Relaxed structures from a DFT study of Zn(C2H5)(acac) adsorbed on Cu(111)

They can include metastable forms and reference structures, such as a clean host or a free molecule. Learned potentials proposed many of the starting structures, and made any amorphous part.

A slab (C7Cu100H12O2Zn), relaxed in rev-vdW-DF2 with the first 50 atoms held:
122
Lattice="12.7551 0 0 -6.3776 11.0463 0 0 0 25" pbc="T T F"
Cu 1.275 0.736 6
Cu 3.826 0.736 6
Cu 6.378 0.736 6
Cu 8.929 0.736 6
Cu 11.48 0.736 6
Cu 0 2.946 6
Cu 2.551 2.946 6
Cu 5.102 2.946 6
Cu 7.653 2.946 6
Cu 10.204 2.946 6
Cu -1.276 5.155 6
Cu 1.275 5.155 6
Cu 3.826 5.155 6
Cu 6.378 5.155 6
Cu 8.929 5.155 6
Cu -2.551 7.364 6
Cu 0 7.364 6
Cu 2.551 7.364 6
Cu 5.102 7.364 6
Cu 7.653 7.364 6
Cu -3.827 9.573 6
Cu -1.276 9.573 6
Cu 1.275 9.573 6
Cu 3.826 9.573 6
Cu 6.378 9.573 6
Cu 0 0 8.083
Cu 2.551 0 8.083
Cu 5.102 0 8.083
Cu 7.653 0 8.083
Cu 10.204 0 8.083
Cu -1.276 2.209 8.083
Cu 1.276 2.209 8.083
Cu 3.826 2.209 8.083
Cu 6.378 2.209 8.083
Cu 8.929 2.209 8.083
Cu -2.551 4.418 8.083
Cu 0 4.418 8.083
Cu 2.551 4.418 8.083
Cu 5.102 4.418 8.083
Cu 7.653 4.418 8.083
Cu -3.827 6.628 8.083
Cu -1.276 6.628 8.083
Cu 1.275 6.628 8.083
Cu 3.826 6.628 8.083
Cu 6.378 6.628 8.083
Cu -5.102 8.837 8.083
Cu -2.551 8.837 8.083
Cu 0 8.837 8.083
Cu 2.551 8.837 8.083
Cu 5.102 8.837 8.083
Cu 0 1.475 10.148
Cu 2.549 1.475 10.149
Cu 5.102 1.474 10.142
Cu 7.647 1.477 10.148
Cu 1.273 3.688 10.146
Cu 3.821 3.688 10.141
Cu -2.556 5.895 10.148
Cu 2.547 5.898 10.145
Cu -3.826 8.102 10.14
Cu -1.275 8.105 10.149
Cu 3.819 8.101 10.144
Cu 6.369 8.103 10.139
Cu -5.104 10.312 10.148
Cu -2.551 10.312 10.147
Cu -0.002 10.31 10.149
Cu 2.547 10.313 10.15
Cu 5.096 10.309 10.144
Cu 10.201 1.481 10.16
Cu -1.282 3.682 10.16
Cu 6.378 3.705 10.185
Cu 8.93 3.683 10.15
Cu -0.003 5.895 10.151
Cu 5.117 5.883 10.184
Cu 7.634 5.881 10.183
Cu 1.271 8.104 10.153
Cu 1.275 0.738 12.218
Cu 3.82 0.737 12.21
Cu 6.368 0.738 12.206
Cu 8.922 0.729 12.21
Cu 11.483 0.73 12.196
Cu 0.007 2.946 12.202
Cu 2.541 2.947 12.21
Cu 5.079 2.94 12.171
Cu 7.663 2.94 12.21
Cu -1.27 5.167 12.213
Cu 1.266 5.161 12.216
Cu 3.797 5.159 12.198
Cu 8.941 5.154 12.207
Cu -2.555 7.377 12.204
Cu -0.006 7.372 12.218
Cu 2.542 7.37 12.216
Cu 5.083 7.391 12.197
Cu 7.647 7.393 12.167
Cu -3.828 9.583 12.209
Cu -1.281 9.579 12.217
Cu 1.266 9.577 12.218
Cu 3.816 9.579 12.213
Cu 6.372 9.584 12.208
Cu 10.207 2.949 12.252
Cu 6.349 5.176 12.41
Zn 9.146 3.583 14.47
H 10.178 0.541 14.813
H -1.157 2.653 14.767
C 6.342 5.218 14.765
H 5.407 5.766 14.908
O 8.708 5.498 15.025
C 7.531 5.975 15.038
H 4.859 2.196 15.144
O 7.266 3.027 15.058
H 4.095 3.828 15.113
C 6.271 3.814 15.057
H 6.454 7.865 15.088
H -4.504 7.999 15.127
C 10.664 2.605 15.346
C 4.946 3.238 15.481
C 7.384 7.413 15.461
C 10.301 1.171 15.712
H 10.806 3.239 16.239
H 11.088 0.698 16.327
H 9.358 1.111 16.277
H 4.912 3.236 16.584
H 7.361 7.443 16.564

A slab (C7Cu100H12O2Zn), relaxed in rev-vdW-DF2 with the first 50 atoms held:
122
Lattice="12.7551 0 0 -6.3776 11.0463 0 0 0 25" pbc="T T F"
Cu 1.275 0.736 6
Cu 3.826 0.736 6
Cu 6.378 0.736 6
Cu 8.929 0.736 6
Cu 11.48 0.736 6
Cu 0 2.946 6
Cu 2.551 2.946 6
Cu 5.102 2.946 6
Cu 7.653 2.946 6
Cu 10.204 2.946 6
Cu -1.276 5.155 6
Cu 1.275 5.155 6
Cu 3.826 5.155 6
Cu 6.378 5.155 6
Cu 8.929 5.155 6
Cu -2.551 7.364 6
Cu 0 7.364 6
Cu 2.551 7.364 6
Cu 5.102 7.364 6
Cu 7.653 7.364 6
Cu -3.827 9.573 6
Cu -1.276 9.573 6
Cu 1.275 9.573 6
Cu 3.826 9.573 6
Cu 6.378 9.573 6
Cu 0 0 8.083
Cu 2.551 0 8.083
Cu 5.102 0 8.083
Cu 7.653 0 8.083
Cu 10.204 0 8.083
Cu -1.276 2.209 8.083
Cu 1.276 2.209 8.083
Cu 3.826 2.209 8.083
Cu 6.378 2.209 8.083
Cu 8.929 2.209 8.083
Cu -2.551 4.418 8.083
Cu 0 4.418 8.083
Cu 2.551 4.418 8.083
Cu 5.102 4.418 8.083
Cu 7.653 4.418 8.083
Cu -3.827 6.628 8.083
Cu -1.276 6.628 8.083
Cu 1.275 6.628 8.083
Cu 3.826 6.628 8.083
Cu 6.378 6.628 8.083
Cu -5.102 8.837 8.083
Cu -2.551 8.837 8.083
Cu 0 8.837 8.083
Cu 2.551 8.837 8.083
Cu 5.102 8.837 8.083
Cu -0.002 1.474 10.149
Cu 2.551 1.473 10.141
Cu 5.096 1.477 10.149
Cu 10.203 1.474 10.149
Cu -1.278 3.688 10.146
Cu 1.27 3.688 10.14
Cu -0.004 5.897 10.145
Cu 7.648 5.895 10.148
Cu -3.826 8.104 10.149
Cu 1.268 8.1 10.144
Cu 3.818 8.103 10.14
Cu 6.378 8.101 10.141
Cu -5.103 10.311 10.147
Cu -2.553 10.309 10.149
Cu -0.004 10.312 10.15
Cu 2.545 10.309 10.144
Cu 5.1 10.312 10.148
Cu 7.651 1.481 10.16
Cu 3.828 3.704 10.185
Cu 6.379 3.682 10.15
Cu 8.922 3.682 10.159
Cu -2.555 5.894 10.151
Cu 2.566 5.882 10.184
Cu 5.082 5.88 10.183
Cu -1.28 8.103 10.152
Cu 1.268 0.735 12.209
Cu 3.817 0.736 12.205
Cu 6.372 0.727 12.21
Cu 8.932 0.729 12.197
Cu 11.478 0.737 12.217
Cu -0.01 2.946 12.21
Cu 2.527 2.938 12.17
Cu 5.114 2.938 12.212
Cu 7.657 2.949 12.25
Cu 10.212 2.945 12.202
Cu -1.285 5.161 12.216
Cu 1.245 5.158 12.198
Cu 6.389 5.154 12.205
Cu 8.933 5.167 12.213
Cu -2.557 7.371 12.217
Cu -0.009 7.369 12.216
Cu 2.533 7.389 12.197
Cu 5.095 7.39 12.168
Cu 7.649 7.375 12.204
Cu -3.833 9.578 12.216
Cu -1.284 9.576 12.217
Cu 1.266 9.577 12.213
Cu 3.821 9.582 12.208
Cu 6.375 9.582 12.209
Cu 3.797 5.171 12.409
Zn 6.619 3.605 14.471
H 7.712 0.582 14.816
H 9.088 2.724 14.768
C 3.777 5.178 14.769
H 2.831 5.705 14.912
O 4.746 3.003 15.045
C 3.735 3.771 15.05
O 6.137 5.504 15.037
C 4.95 5.957 15.047
H 2.354 2.125 15.113
H 1.559 3.742 15.114
H 3.824 7.819 15.12
H 5.617 8 15.105
C 8.155 2.656 15.348
C 2.422 3.162 15.469
C 4.776 7.393 15.468
C 7.822 1.215 15.715
H 8.285 3.293 16.241
H 8.62 0.76 16.329
H 6.881 1.136 16.279
H 2.393 3.14 16.572
H 4.788 7.429 16.571

A slab (C7Cu100H12O2Zn), relaxed in rev-vdW-DF2 with the first 50 atoms held:
122
Lattice="12.7551 0 0 -6.3776 11.0463 0 0 0 25" pbc="T T F"
Cu 1.275 0.736 6
Cu 3.826 0.736 6
Cu 6.378 0.736 6
Cu 8.929 0.736 6
Cu 11.48 0.736 6
Cu 0 2.946 6
Cu 2.551 2.946 6
Cu 5.102 2.946 6
Cu 7.653 2.946 6
Cu 10.204 2.946 6
Cu -1.276 5.155 6
Cu 1.275 5.155 6
Cu 3.826 5.155 6
Cu 6.378 5.155 6
Cu 8.929 5.155 6
Cu -2.551 7.364 6
Cu 0 7.364 6
Cu 2.551 7.364 6
Cu 5.102 7.364 6
Cu 7.653 7.364 6
Cu -3.827 9.573 6
Cu -1.276 9.573 6
Cu 1.275 9.573 6
Cu 3.826 9.573 6
Cu 6.378 9.573 6
Cu 0 0 8.083
Cu 2.551 0 8.083
Cu 5.102 0 8.083
Cu 7.653 0 8.083
Cu 10.204 0 8.083
Cu -1.276 2.209 8.083
Cu 1.276 2.209 8.083
Cu 3.826 2.209 8.083
Cu 6.378 2.209 8.083
Cu 8.929 2.209 8.083
Cu -2.551 4.418 8.083
Cu 0 4.418 8.083
Cu 2.551 4.418 8.083
Cu 5.102 4.418 8.083
Cu 7.653 4.418 8.083
Cu -3.827 6.628 8.083
Cu -1.276 6.628 8.083
Cu 1.275 6.628 8.083
Cu 3.826 6.628 8.083
Cu 6.378 6.628 8.083
Cu -5.102 8.837 8.083
Cu -2.551 8.837 8.083
Cu 0 8.837 8.083
Cu 2.551 8.837 8.083
Cu 5.102 8.837 8.083
Cu -0.005 1.476 10.148
Cu 5.098 1.479 10.145
Cu -1.276 3.683 10.141
Cu 1.276 3.685 10.149
Cu 6.37 3.682 10.145
Cu 8.92 3.685 10.14
Cu -2.554 5.893 10.149
Cu -0.001 5.892 10.147
Cu 2.549 5.89 10.149
Cu 7.647 5.891 10.146
Cu -3.828 8.101 10.15
Cu -1.278 8.102 10.149
Cu 1.275 8.1 10.141
Cu 3.822 8.104 10.149
Cu -2.554 10.316 10.146
Cu -0.007 10.316 10.14
Cu 5.102 10.31 10.147
Cu 2.547 1.475 10.151
Cu 7.668 1.464 10.185
Cu 10.184 1.462 10.184
Cu 3.822 3.684 10.153
Cu 5.098 5.893 10.151
Cu 6.375 8.106 10.157
Cu -5.108 10.309 10.157
Cu 2.551 10.332 10.184
Cu 1.28 0.744 12.214
Cu 3.817 0.742 12.216
Cu 6.347 0.739 12.199
Cu 11.491 0.733 12.206
Cu -0.005 2.955 12.204
Cu 2.544 2.952 12.217
Cu 5.093 2.951 12.216
Cu 7.635 2.971 12.199
Cu 10.198 2.971 12.169
Cu -1.278 5.163 12.209
Cu 1.269 5.159 12.216
Cu 3.818 5.158 12.217
Cu 6.368 5.16 12.216
Cu 8.922 5.164 12.21
Cu -2.553 7.365 12.218
Cu -0.008 7.362 12.209
Cu 2.54 7.363 12.204
Cu 5.098 7.356 12.214
Cu 7.656 7.359 12.204
Cu -3.82 9.574 12.203
Cu -1.287 9.574 12.21
Cu 1.25 9.566 12.169
Cu 3.836 9.565 12.207
Cu 6.379 9.573 12.235
Cu 8.9 0.753 12.412
Zn 5.335 10.186 14.454
C 8.893 0.758 14.769
H 7.954 1.297 14.917
O 11.257 1.049 15.037
C 10.078 1.519 15.048
O 3.455 9.615 15.034
C 2.455 10.396 15.046
H 8.98 3.397 15.122
H -1.981 3.552 15.117
H 6.941 8.243 15.06
H 1.049 8.771 15.107
H -4.937 9.79 15.073
H 0.279 10.4 15.126
C 6.882 9.296 15.374
C 9.923 2.956 15.473
C 1.136 9.805 15.47
H 9.929 2.988 16.576
H 1.115 9.774 16.573
C 6.621 9.431 16.876
H 5.683 8.941 17.176
H 6.56 10.485 17.189
H 7.434 8.965 17.462

A slab (C7Cu100H12O2Zn), relaxed in rev-vdW-DF2 with the first 50 atoms held:
122
Lattice="12.7551 0 0 -6.3776 11.0463 0 0 0 25" pbc="T T F"
Cu 1.275 0.736 6
Cu 3.826 0.736 6
Cu 6.378 0.736 6
Cu 8.929 0.736 6
Cu 11.48 0.736 6
Cu 0 2.946 6
Cu 2.551 2.946 6
Cu 5.102 2.946 6
Cu 7.653 2.946 6
Cu 10.204 2.946 6
Cu -1.276 5.155 6
Cu 1.275 5.155 6
Cu 3.826 5.155 6
Cu 6.378 5.155 6
Cu 8.929 5.155 6
Cu -2.551 7.364 6
Cu 0 7.364 6
Cu 2.551 7.364 6
Cu 5.102 7.364 6
Cu 7.653 7.364 6
Cu -3.827 9.573 6
Cu -1.276 9.573 6
Cu 1.275 9.573 6
Cu 3.826 9.573 6
Cu 6.378 9.573 6
Cu 0 0 8.083
Cu 2.551 0 8.083
Cu 5.102 0 8.083
Cu 7.653 0 8.083
Cu 10.204 0 8.083
Cu -1.276 2.209 8.083
Cu 1.276 2.209 8.083
Cu 3.826 2.209 8.083
Cu 6.378 2.209 8.083
Cu 8.929 2.209 8.083
Cu -2.551 4.418 8.083
Cu 0 4.418 8.083
Cu 2.551 4.418 8.083
Cu 5.102 4.418 8.083
Cu 7.653 4.418 8.083
Cu -3.827 6.628 8.083
Cu -1.276 6.628 8.083
Cu 1.275 6.628 8.083
Cu 3.826 6.628 8.083
Cu 6.378 6.628 8.083
Cu -5.102 8.837 8.083
Cu -2.551 8.837 8.083
Cu 0 8.837 8.083
Cu 2.551 8.837 8.083
Cu 5.102 8.837 8.083
Cu -0.003 1.475 10.149
Cu 2.551 1.471 10.139
Cu 7.648 1.471 10.14
Cu 10.201 1.475 10.149
Cu -1.279 3.686 10.148
Cu 1.271 3.687 10.141
Cu 8.925 3.687 10.143
Cu -2.553 5.895 10.149
Cu -0.007 5.896 10.15
Cu 2.549 5.891 10.149
Cu 5.099 5.897 10.15
Cu 7.649 5.889 10.148
Cu -3.829 8.101 10.149
Cu -5.1 10.311 10.142
Cu -2.55 10.309 10.144
Cu -0.006 10.309 10.145
Cu 2.544 10.311 10.146
Cu 5.098 10.313 10.148
Cu 5.099 1.495 10.182
Cu 3.843 3.677 10.184
Cu 6.354 3.678 10.185
Cu -1.278 8.101 10.151
Cu 1.272 8.101 10.151
Cu 3.828 8.099 10.159
Cu 6.37 8.1 10.158
Cu 1.265 0.738 12.208
Cu 3.805 0.718 12.197
Cu 6.383 0.721 12.197
Cu 8.926 0.738 12.21
Cu 11.474 0.746 12.217
Cu 2.526 2.939 12.17
Cu 7.663 2.939 12.174
Cu -0.012 2.951 12.21
Cu 10.202 2.95 12.212
Cu -1.283 5.158 12.218
Cu 1.263 5.157 12.204
Cu 3.816 5.178 12.209
Cu 6.373 5.181 12.21
Cu 8.926 5.158 12.206
Cu -2.555 7.367 12.215
Cu -0.009 7.367 12.217
Cu 2.533 7.374 12.216
Cu 5.094 7.377 12.25
Cu 7.658 7.374 12.209
Cu -3.833 9.574 12.212
Cu -1.283 9.574 12.215
Cu 1.27 9.574 12.216
Cu 3.817 9.59 12.202
Cu 6.376 9.593 12.194
Cu 5.092 2.92 12.41
Zn 5.1 6.137 14.461
C 5.073 2.889 14.761
H 7.269 8.493 14.817
H 4.735 8.732 14.769
H 5.06 1.805 14.901
C 6.33 3.522 15.049
C 3.83 3.55 15.044
O 3.665 4.809 15.039
O 6.521 4.776 15.044
H 7.382 1.618 15.14
H 2.721 1.679 15.097
H 8.433 3.08 15.105
H 1.715 3.174 15.133
C 5.223 7.934 15.348
C 2.653 2.711 15.469
C 7.488 2.659 15.476
C 6.657 8.298 15.716
H 4.598 7.753 16.241
H 7.159 7.496 16.278
H 6.696 9.214 16.332
H 2.636 2.679 16.572
H 7.53 2.665 16.578
